Relaxed structures from a DFT study of AlCl3 adsorbed on Pt(111), with a quarter layer of O in fcc hollows (2×2)

They can include metastable forms and reference structures, such as a clean host or a free molecule. Learned potentials proposed many of the starting structures, and made any amorphous part.

A slab (AlCl3O4Pt64), relaxed in r2SCAN+rVV10 with the first 32 atoms held:
72
Lattice="11.1024 0 0 -5.5512 9.615 0 0 0 29" pbc="T T F"
Pt 0 1.603 5
Pt 2.776 1.603 5
Pt 5.551 1.603 5
Pt 8.327 1.603 5
Pt -1.388 4.006 5
Pt 1.388 4.006 5
Pt 4.163 4.006 5
Pt 6.939 4.006 5
Pt -2.776 6.41 5
Pt 0 6.41 5
Pt 2.776 6.41 5
Pt 5.551 6.41 5
Pt -4.163 8.814 5
Pt -1.388 8.814 5
Pt 1.388 8.814 5
Pt 4.163 8.814 5
Pt 1.388 0.801 7.266
Pt 4.163 0.801 7.266
Pt 6.939 0.801 7.266
Pt 9.715 0.801 7.266
Pt 0 3.205 7.266
Pt 2.776 3.205 7.266
Pt 5.551 3.205 7.266
Pt 8.327 3.205 7.266
Pt -1.388 5.609 7.266
Pt 1.388 5.609 7.266
Pt 4.163 5.609 7.266
Pt 6.939 5.609 7.266
Pt -2.776 8.012 7.266
Pt 0 8.012 7.266
Pt 2.776 8.012 7.266
Pt 5.551 8.012 7.266
Pt -1.354 2.372 9.499
Pt 4.205 2.373 9.497
Pt -2.747 4.787 9.508
Pt 0.042 4.781 9.478
Pt 2.806 4.786 9.491
Pt 5.595 4.784 9.501
Pt -4.129 7.193 9.496
Pt 1.428 7.197 9.493
Pt -5.524 9.604 9.503
Pt -2.738 9.602 9.492
Pt 0.043 9.592 9.529
Pt 2.802 9.587 9.524
Pt 1.427 2.371 9.629
Pt 6.981 2.382 9.627
Pt -1.375 7.198 9.606
Pt 4.226 7.195 9.614
Pt -1.326 3.976 11.736
Pt 4.218 3.975 11.734
Pt -0.035 6.409 11.741
Pt -4.109 8.789 11.744
Pt 1.439 3.903 11.823
Pt 2.913 6.408 11.773
Pt 1.446 8.768 11.823
Pt 0.1 1.605 11.884
Pt 2.783 1.595 11.86
Pt 5.65 1.615 11.873
Pt 8.335 1.612 11.863
Pt 6.99 3.916 11.88
Pt -2.696 6.409 11.865
Pt 5.577 6.406 11.855
Pt -1.367 8.74 11.851
Pt 4.239 8.738 11.861
O 4.219 0.77 13.004
O 9.773 0.769 13.007
O 1.442 5.641 13.049
O 6.995 5.574 13.017
Cl 1.434 8.541 14.28
Al 1.259 6.34 14.698
Cl -0.714 5.898 15.278
Cl 2.899 5.733 15.84

A slab (O4Pt64), relaxed in r2SCAN+rVV10 with the first 32 atoms held:
68
Lattice="11.1024 0 0 -5.5512 9.615 0 0 0 25" pbc="T T F"
Pt 0 1.603 5
Pt 2.776 1.603 5
Pt 5.551 1.603 5
Pt 8.327 1.603 5
Pt -1.388 4.006 5
Pt 1.388 4.006 5
Pt 4.163 4.006 5
Pt 6.939 4.006 5
Pt -2.776 6.41 5
Pt 0 6.41 5
Pt 2.776 6.41 5
Pt 5.551 6.41 5
Pt -4.163 8.814 5
Pt -1.388 8.814 5
Pt 1.388 8.814 5
Pt 4.163 8.814 5
Pt 1.388 0.801 7.266
Pt 4.163 0.801 7.266
Pt 6.939 0.801 7.266
Pt 9.715 0.801 7.266
Pt 0 3.205 7.266
Pt 2.776 3.205 7.266
Pt 5.551 3.205 7.266
Pt 8.327 3.205 7.266
Pt -1.388 5.609 7.266
Pt 1.388 5.609 7.266
Pt 4.163 5.609 7.266
Pt 6.939 5.609 7.266
Pt -2.776 8.012 7.266
Pt 0 8.012 7.266
Pt 2.776 8.012 7.266
Pt 5.551 8.012 7.266
Pt -1.344 2.375 9.5
Pt 4.207 2.375 9.5
Pt -2.741 4.788 9.511
Pt 0.047 4.785 9.5
Pt 2.81 4.787 9.511
Pt 5.598 4.784 9.5
Pt -4.12 7.182 9.5
Pt 1.431 7.182 9.5
Pt -5.516 9.595 9.511
Pt -2.729 9.592 9.5
Pt 0.035 9.595 9.511
Pt 2.823 9.592 9.5
Pt 1.434 2.377 9.616
Pt 6.986 2.377 9.616
Pt -1.341 7.185 9.616
Pt 4.21 7.184 9.616
Pt -1.323 3.969 11.734
Pt 4.228 3.969 11.734
Pt -4.099 8.777 11.734
Pt 1.453 8.777 11.734
Pt 0.112 1.601 11.87
Pt 2.785 1.598 11.851
Pt 5.663 1.601 11.87
Pt 8.336 1.597 11.851
Pt 1.445 3.91 11.87
Pt 6.997 3.91 11.869
Pt -2.663 6.409 11.87
Pt 0.009 6.405 11.851
Pt 2.888 6.409 11.87
Pt 5.56 6.405 11.851
Pt -1.33 8.717 11.87
Pt 4.221 8.718 11.87
O 4.224 0.766 12.996
O 9.776 0.766 12.996
O 1.449 5.574 12.997
O 7 5.574 12.996

A slab (AlCl3O4Pt64), relaxed in rev-vdW-DF2 with the first 32 atoms held:
72
Lattice="11.1835 0 0 -5.5917 9.6852 0 0 0 29.2117" pbc="T T F"
Pt 0 1.615 5.037
Pt 2.796 1.615 5.037
Pt 5.591 1.615 5.037
Pt 8.388 1.615 5.037
Pt -1.398 4.035 5.037
Pt 1.398 4.035 5.037
Pt 4.193 4.035 5.037
Pt 6.99 4.035 5.037
Pt -2.796 6.457 5.037
Pt 0 6.457 5.037
Pt 2.796 6.457 5.037
Pt 5.592 6.457 5.037
Pt -4.193 8.878 5.037
Pt -1.398 8.878 5.037
Pt 1.398 8.878 5.037
Pt 4.193 8.878 5.037
Pt 1.398 0.807 7.319
Pt 4.193 0.807 7.319
Pt 6.99 0.807 7.319
Pt 9.786 0.807 7.319
Pt 0 3.228 7.319
Pt 2.796 3.228 7.319
Pt 5.592 3.228 7.319
Pt 8.388 3.228 7.319
Pt -1.398 5.65 7.319
Pt 1.398 5.65 7.319
Pt 4.193 5.65 7.319
Pt 6.99 5.65 7.319
Pt -2.796 8.07 7.319
Pt 0 8.07 7.319
Pt 2.796 8.07 7.319
Pt 5.592 8.07 7.319
Pt 0.034 4.821 9.547
Pt -1.371 2.393 9.566
Pt 4.228 2.395 9.564
Pt -2.774 4.826 9.575
Pt 2.819 4.825 9.558
Pt 5.628 4.824 9.568
Pt -4.166 7.248 9.564
Pt 1.43 7.254 9.562
Pt -5.572 9.679 9.571
Pt -2.765 9.676 9.559
Pt 0.036 9.666 9.596
Pt 2.815 9.662 9.591
Pt 1.429 2.393 9.696
Pt 7.023 2.404 9.694
Pt -1.391 7.254 9.675
Pt 4.247 7.252 9.681
Pt -1.346 4.012 11.815
Pt 4.237 4.011 11.813
Pt -0.041 6.459 11.831
Pt -4.15 8.859 11.822
Pt 2.794 1.613 11.941
Pt 8.387 1.629 11.942
Pt 1.439 3.943 11.904
Pt -2.725 6.461 11.946
Pt 2.919 6.459 11.855
Pt 5.607 6.459 11.937
Pt -1.386 8.811 11.93
Pt 1.446 8.836 11.908
Pt 4.259 8.809 11.94
Pt 0.09 1.624 11.964
Pt 5.68 1.631 11.951
Pt 7.031 3.953 11.96
O 4.241 0.782 13.099
O 9.835 0.781 13.101
O 7.036 5.62 13.111
O 1.446 5.693 13.157
Cl 1.437 8.617 14.381
Al 1.285 6.402 14.823
Cl -0.681 5.954 15.454
Cl 2.963 5.817 15.942

A slab (AlCl3O4Pt64), relaxed in vdW-DF2 with the first 32 atoms held:
72
Lattice="11.6431 0 0 -5.8215 10.0832 0 0 0 30.4123" pbc="T T F"
Pt 0 1.681 5.244
Pt 2.911 1.681 5.244
Pt 5.821 1.681 5.244
Pt 8.732 1.681 5.244
Pt -1.456 4.201 5.244
Pt 1.456 4.201 5.244
Pt 4.366 4.201 5.244
Pt 7.277 4.201 5.244
Pt -2.911 6.722 5.244
Pt 0 6.722 5.244
Pt 2.911 6.722 5.244
Pt 5.821 6.722 5.244
Pt -4.366 9.243 5.244
Pt -1.456 9.243 5.244
Pt 1.456 9.243 5.244
Pt 4.366 9.243 5.244
Pt 1.456 0.84 7.62
Pt 4.366 0.84 7.62
Pt 7.277 0.84 7.62
Pt 10.188 0.84 7.62
Pt 0 3.361 7.62
Pt 2.911 3.361 7.62
Pt 5.821 3.361 7.62
Pt 8.732 3.361 7.62
Pt -1.456 5.882 7.62
Pt 1.456 5.882 7.62
Pt 4.366 5.882 7.62
Pt 7.277 5.882 7.62
Pt -2.911 8.402 7.62
Pt 0 8.402 7.62
Pt 2.911 8.402 7.62
Pt 5.821 8.402 7.62
Pt 0.049 5.01 9.939
Pt 1.495 7.548 9.943
Pt 0.024 0.003 9.967
Pt 2.952 0 9.951
Pt -1.423 2.482 9.963
Pt 4.415 2.483 9.961
Pt -2.884 5.018 9.971
Pt 2.938 5.012 9.952
Pt 5.871 5.014 9.96
Pt -4.33 7.545 9.954
Pt 0.046 10.064 9.996
Pt 2.936 10.058 9.989
Pt 1.5 2.49 10.093
Pt 7.326 2.498 10.093
Pt 4.449 7.55 10.055
Pt -1.454 7.553 10.053
Pt -1.38 4.162 12.294
Pt 4.434 4.162 12.295
Pt -0.071 6.741 12.297
Pt 3.098 6.736 12.314
Pt -4.305 9.228 12.298
Pt -1.431 9.132 12.442
Pt 1.538 9.196 12.382
Pt 0.146 1.711 12.514
Pt 2.896 1.7 12.488
Pt 5.971 1.706 12.496
Pt 8.718 1.705 12.489
Pt 1.518 4.056 12.458
Pt 7.34 4.069 12.503
Pt -2.799 6.735 12.465
Pt 5.829 6.728 12.458
Pt 4.461 9.125 12.462
O 4.432 0.798 13.533
O 10.264 0.796 13.539
O 7.342 5.849 13.556
O 1.514 5.942 13.566
Cl 1.504 8.752 15.053
Al 1.501 6.502 15.316
Cl -0.352 5.853 16.139
Cl 3.336 5.85 16.174

A slab (O4Pt64), relaxed in rev-vdW-DF2 with the first 32 atoms held:
68
Lattice="11.1835 0 0 -5.5917 9.6852 0 0 0 29.2117" pbc="T T F"
Pt 0 1.615 5.037
Pt 2.796 1.615 5.037
Pt 5.591 1.615 5.037
Pt 8.388 1.615 5.037
Pt -1.398 4.035 5.037
Pt 1.398 4.035 5.037
Pt 4.193 4.035 5.037
Pt 6.99 4.035 5.037
Pt -2.796 6.457 5.037
Pt 0 6.457 5.037
Pt 2.796 6.457 5.037
Pt 5.592 6.457 5.037
Pt -4.193 8.878 5.037
Pt -1.398 8.878 5.037
Pt 1.398 8.878 5.037
Pt 4.193 8.878 5.037
Pt 1.398 0.807 7.319
Pt 4.193 0.807 7.319
Pt 6.99 0.807 7.319
Pt 9.786 0.807 7.319
Pt 0 3.228 7.319
Pt 2.796 3.228 7.319
Pt 5.592 3.228 7.319
Pt 8.388 3.228 7.319
Pt -1.398 5.65 7.319
Pt 1.398 5.65 7.319
Pt 4.193 5.65 7.319
Pt 6.99 5.65 7.319
Pt -2.796 8.07 7.319
Pt 0 8.07 7.319
Pt 2.796 8.07 7.319
Pt 5.592 8.07 7.319
Pt -1.36 2.395 9.567
Pt 4.231 2.395 9.567
Pt -2.767 4.826 9.578
Pt 0.041 4.823 9.567
Pt 2.825 4.826 9.578
Pt 5.633 4.823 9.567
Pt -4.156 7.238 9.567
Pt 1.435 7.238 9.567
Pt -5.563 9.668 9.578
Pt -2.755 9.665 9.567
Pt 0.029 9.668 9.578
Pt 2.837 9.665 9.567
Pt 1.438 2.398 9.684
Pt 7.03 2.398 9.685
Pt -1.358 7.241 9.685
Pt 4.234 7.24 9.685
Pt -1.341 4.003 11.814
Pt 4.251 4.003 11.814
Pt -4.137 8.845 11.814
Pt 1.455 8.845 11.814
Pt 0.103 1.616 11.95
Pt 2.798 1.613 11.932
Pt 5.695 1.616 11.949
Pt 8.39 1.612 11.932
Pt 1.448 3.945 11.949
Pt 7.04 3.945 11.95
Pt -2.692 6.458 11.949
Pt 0.003 6.455 11.932
Pt 5.594 6.455 11.932
Pt -1.348 8.787 11.95
Pt 4.244 8.787 11.95
Pt 2.899 6.458 11.95
O 4.248 0.776 13.093
O 9.84 0.776 13.093
O 1.452 5.618 13.093
O 7.044 5.618 13.093

A slab (O4Pt64), relaxed in vdW-DF2 with the first 32 atoms held:
68
Lattice="11.6431 0 0 -5.8215 10.0832 0 0 0 30.4123" pbc="T T F"
Pt 0 1.681 5.244
Pt 2.911 1.681 5.244
Pt 5.821 1.681 5.244
Pt 8.732 1.681 5.244
Pt -1.456 4.201 5.244
Pt 1.456 4.201 5.244
Pt 4.366 4.201 5.244
Pt 7.277 4.201 5.244
Pt -2.911 6.722 5.244
Pt 0 6.722 5.244
Pt 2.911 6.722 5.244
Pt 5.821 6.722 5.244
Pt -4.366 9.243 5.244
Pt -1.456 9.243 5.244
Pt 1.456 9.243 5.244
Pt 4.366 9.243 5.244
Pt 1.456 0.84 7.62
Pt 4.366 0.84 7.62
Pt 7.277 0.84 7.62
Pt 10.188 0.84 7.62
Pt 0 3.361 7.62
Pt 2.911 3.361 7.62
Pt 5.821 3.361 7.62
Pt 8.732 3.361 7.62
Pt -1.456 5.882 7.62
Pt 1.456 5.882 7.62
Pt 4.366 5.882 7.62
Pt 7.277 5.882 7.62
Pt -2.911 8.402 7.62
Pt 0 8.402 7.62
Pt 2.911 8.402 7.62
Pt 5.821 8.402 7.62
Pt -1.413 2.489 9.959
Pt 4.408 2.489 9.959
Pt -2.88 5.024 9.972
Pt 0.049 5.021 9.958
Pt 2.941 5.024 9.972
Pt 5.87 5.021 9.958
Pt -4.324 7.53 9.959
Pt 1.498 7.53 9.959
Pt -5.791 10.065 9.972
Pt -2.862 10.062 9.959
Pt 0.031 10.065 9.972
Pt 2.959 10.062 9.958
Pt 1.502 2.493 10.075
Pt 7.324 2.494 10.075
Pt -1.408 7.535 10.075
Pt 4.413 7.535 10.076
Pt -1.382 4.159 12.289
Pt 4.439 4.159 12.289
Pt -4.293 9.201 12.29
Pt 1.529 9.2 12.29
Pt 0.151 1.693 12.477
Pt 2.89 1.692 12.46
Pt 5.973 1.693 12.476
Pt 8.712 1.692 12.46
Pt 1.52 4.064 12.476
Pt 7.342 4.064 12.477
Pt -2.76 6.735 12.477
Pt -0.021 6.734 12.46
Pt 3.062 6.734 12.477
Pt 5.801 6.734 12.46
Pt -1.391 9.105 12.477
Pt 4.431 9.105 12.477
O 4.433 0.802 13.525
O 10.254 0.802 13.526
O 1.522 5.843 13.526
O 7.343 5.843 13.526
